Relaxed structures: I41/amd TiO2(112) on Cmcm La3TaO7(100)

2 cells of TiO2(112) on 1 of La3TaO7(100), with [1-31] along [010]; the film is strained by +1.7% and −1.8% in the plane and +0.1% along its normal. The learned potential PET-MAD placed the film on the substrate, for up to three pairs of terminations. DFT then relaxed up to 6 Å on each side of the interface, with the rest of the substrate held and the rest of the film rigid, and the same atoms of each slab alone.

The interface (24 La, 120 O, 8 Ta and 32 Ti atoms), relaxed in r2SCAN+rVV10:
184
Lattice="7.5291 0 0 0 7.7489 0 0 0 56" pbc="T T F"
La 6.269 1.939 7.087
La 1.255 5.812 7.084
O 4.249 1.937 7.685
O 3.27 5.81 7.687
O 1.351 0.164 7.982
O 1.344 3.712 7.978
O 6.177 4.042 7.983
O 6.182 7.585 7.976
La 3.759 3.874 9.065
La 3.766 7.748 9.061
Ta 0.001 0.001 9.437
O 7.055 1.938 9.422
Ta 7.528 3.874 9.437
O 0.473 5.813 9.415
O 3.924 1.936 10.625
O 3.607 5.812 10.626
O 1.399 0.277 10.763
O 1.405 3.6 10.758
O 6.13 4.15 10.764
O 6.126 7.472 10.758
La 5.926 1.936 11.845
La 1.604 5.811 11.847
La 2.258 1.937 12.335
La 5.271 5.812 12.335
O 0.193 1.937 13.418
O 7.337 5.812 13.418
O 5.162 0.267 13.477
O 5.162 3.608 13.477
O 2.367 4.141 13.477
O 2.367 7.482 13.477
La 0 0 14.868
Ta 3.765 0 14.868
O 3.276 1.937 14.868
La 0 3.875 14.868
Ta 3.765 3.875 14.868
O 4.253 5.812 14.868
O 5.162 0.267 16.259
O 0.193 1.937 16.318
O 5.162 3.608 16.259
O 2.367 4.141 16.259
O 7.337 5.812 16.318
O 2.367 7.482 16.259
La 2.258 1.937 17.401
La 5.271 5.812 17.401
La 6.022 1.937 17.92
La 1.507 5.812 17.92
O 3.957 1.937 19.003
O 3.572 5.812 19.003
O 1.397 0.267 19.062
O 1.397 3.608 19.062
O 6.132 4.141 19.062
O 6.132 7.482 19.062
Ta 0 0 20.453
La 3.765 0 20.453
O 7.041 1.937 20.453
Ta 0 3.875 20.453
La 3.765 3.875 20.453
O 0.488 5.812 20.453
O 1.397 0.267 21.844
O 1.397 3.608 21.844
O 6.132 4.141 21.844
O 6.132 7.482 21.844
O 3.957 1.937 21.903
O 3.572 5.812 21.903
La 6.022 1.937 22.986
La 1.507 5.812 22.986
La 2.202 1.978 23.498
La 5.331 5.841 23.493
O 4.811 3.549 24.261
O 2.65 7.443 24.303
O 5.29 0.295 24.735
O 0.161 2.005 24.703
O 7.36 5.873 24.71
O 2.219 4.172 24.768
O 3.281 1.885 25.922
Ta 3.83 3.78 25.901
O 4.232 5.759 25.896
Ta 3.705 7.665 25.899
La 7.262 0.142 26.325
La 0.285 4.027 26.346
O 5.408 3.656 27.017
O 2.176 7.528 27.092
O 4.887 0.097 27.503
O 2.724 3.969 27.565
O 0.478 1.985 27.677
O 7.081 5.875 27.709
La 2.476 1.745 28.319
La 5.042 5.632 28.274
O 2.106 0.267 30.641
O 1.013 2.877 30.749
O 5.747 4.061 30.67
O 4.654 6.669 30.735
Ti 0.986 1.25 31.722
Ti 7.357 3.872 31.698
Ti 4.719 5.072 31.786
Ti 3.595 7.728 31.777
O 7.049 2.422 32.678
O 2.343 1.423 32.824
O 6.127 5.313 32.793
O 3.281 6.289 32.76
O 4.783 0.983 32.928
O 3.748 3.819 32.918
O 1.006 4.846 32.941
O 0.01 7.713 32.891
Ti 6.453 1.123 34.022
Ti 3.647 2.17 34.011
Ti 7.407 6.06 33.995
Ti 2.646 4.987 34.053
O 5.256 2.436 34.936
O 1.476 6.311 34.949
O 2.419 3.375 34.992
O 6.18 7.264 34.97
O 0.101 1.881 35.334
O 2.959 0.953 35.362
O 6.712 4.834 35.354
O 3.853 5.742 35.358
Ti 1.761 2.149 36.349
Ti 6.418 3.138 36.313
Ti 5.526 6.023 36.349
Ti 2.654 7.013 36.313
O 1.499 0.481 37.325
O 0.531 3.381 37.304
O 5.263 4.356 37.325
O 4.296 7.255 37.304
O 5.703 1.931 37.675
O 2.911 2.91 37.698
O 1.939 5.806 37.675
O 6.676 6.785 37.698
Ti 5.441 0.27 38.649
Ti 1.676 4.144 38.649
Ti 4.549 3.155 38.685
Ti 0.784 7.029 38.685
O 7.083 0.512 39.64
O 3.318 4.387 39.64
O 4.286 1.487 39.661
O 0.521 5.362 39.661
O 1.934 0.041 40.034
O 0.961 2.937 40.01
O 5.698 3.916 40.034
O 4.726 6.811 40.01
Ti 3.571 0.286 41.02
Ti 0.699 1.276 40.985
Ti 7.336 4.16 41.02
Ti 4.463 5.15 40.985
O 2.341 1.518 41.975
O 7.073 2.493 41.997
O 6.105 5.393 41.975
O 3.308 6.367 41.997
O 7.513 0.069 42.346
O 3.749 3.943 42.346
O 4.721 1.047 42.37
O 0.956 4.922 42.37
Ti 3.486 2.282 43.321
Ti 7.25 6.156 43.321
Ti 6.358 1.292 43.356
Ti 2.594 5.166 43.356
O 5.163 2.553 44.289
O 2.322 3.479 44.319
O 1.398 6.427 44.289
O 6.086 7.354 44.319
O 2.829 1.055 44.669
O 0.011 2.004 44.694
O 6.594 4.929 44.669
O 3.776 5.878 44.694
Ti 6.367 3.32 45.629
Ti 2.603 7.194 45.629
Ti 1.594 2.226 45.679
Ti 5.358 6.1 45.679
O 1.445 0.583 46.707
O 0.464 3.476 46.685
O 5.209 4.458 46.707
O 4.229 7.351 46.685
O 5.717 2.031 46.904
O 2.846 2.928 46.935
O 1.953 5.906 46.904
O 6.61 6.802 46.935
Ti 5.469 0.587 47.903
Ti 1.705 4.461 47.903
Ti 4.27 3.184 47.953
Ti 0.505 7.058 47.953
O 7.05 0.48 48.916
O 4.349 1.579 48.924
O 3.286 4.355 48.916
O 0.585 5.453 48.924

The strained slab of I41/amd TiO2(112) alone (64 O and 32 Ti atoms), relaxed in r2SCAN+rVV10:
96
Lattice="7.5291 0 0 0 7.7489 0 0 0 32" pbc="T T F"
O 1.995 0.068 6.911
O 0.92 2.824 6.912
O 5.76 3.943 6.911
O 4.685 6.698 6.912
Ti 0.992 1.218 7.873
Ti 7.337 3.828 7.918
Ti 4.756 5.093 7.873
Ti 3.572 7.702 7.918
O 2.397 1.474 8.916
O 7.077 2.395 8.932
O 6.162 5.348 8.916
O 3.312 6.269 8.932
O 4.8 0.95 9.137
O 3.807 3.826 9.112
O 1.036 4.825 9.136
O 0.042 7.7 9.112
Ti 3.666 2.171 10.149
Ti 7.431 6.046 10.149
Ti 6.441 1.098 10.203
Ti 2.677 4.973 10.203
O 5.253 2.41 11.137
O 1.488 6.284 11.137
O 2.438 3.364 11.165
O 6.202 7.238 11.165
O 2.943 0.936 11.515
O 0.103 1.864 11.54
O 6.708 4.81 11.515
O 3.867 5.739 11.54
Ti 1.771 2.14 12.513
Ti 6.428 3.13 12.478
Ti 5.536 6.015 12.513
Ti 2.663 7.005 12.478
O 1.509 0.473 13.49
O 0.541 3.373 13.468
O 5.273 4.347 13.49
O 4.306 7.247 13.468
O 5.713 1.923 13.839
O 1.949 5.797 13.839
O 2.921 2.902 13.862
O 6.686 6.776 13.862
Ti 5.45 0.262 14.814
Ti 4.559 3.146 14.849
Ti 1.686 4.136 14.814
Ti 0.794 7.021 14.849
O 7.093 0.504 15.804
O 4.296 1.479 15.826
O 3.328 4.379 15.804
O 0.531 5.353 15.826
O 1.944 0.033 16.198
O 0.971 2.929 16.175
O 5.708 3.908 16.198
O 4.736 6.803 16.175
Ti 0.709 1.267 17.149
Ti 4.473 5.142 17.149
Ti 3.581 0.278 17.185
Ti 7.346 4.152 17.185
O 2.351 1.51 18.14
O 6.115 5.385 18.14
O 7.083 2.485 18.162
O 3.318 6.359 18.162
O 7.523 0.06 18.511
O 4.731 1.039 18.534
O 3.759 3.935 18.511
O 0.966 4.913 18.534
Ti 6.368 1.284 19.521
Ti 3.496 2.273 19.485
Ti 2.604 5.158 19.521
Ti 7.26 6.148 19.485
O 5.173 2.544 20.453
O 2.332 3.471 20.483
O 1.408 6.419 20.453
O 6.096 7.345 20.483
O 2.839 1.046 20.834
O 6.604 4.921 20.834
O 0.021 1.996 20.859
O 3.786 5.87 20.859
Ti 1.604 2.218 21.843
Ti 6.377 3.312 21.794
Ti 5.368 6.092 21.843
Ti 2.613 7.186 21.794
O 0.474 3.468 22.849
O 4.239 7.342 22.849
O 1.455 0.575 22.871
O 5.219 4.449 22.871
O 5.727 2.023 23.068
O 2.856 2.919 23.099
O 1.963 5.897 23.068
O 6.62 6.794 23.099
Ti 5.479 0.578 24.067
Ti 4.28 3.175 24.117
Ti 1.715 4.453 24.067
Ti 0.515 7.05 24.117
O 7.06 0.472 25.08
O 4.359 1.57 25.088
O 3.296 4.347 25.08
O 0.594 5.445 25.088
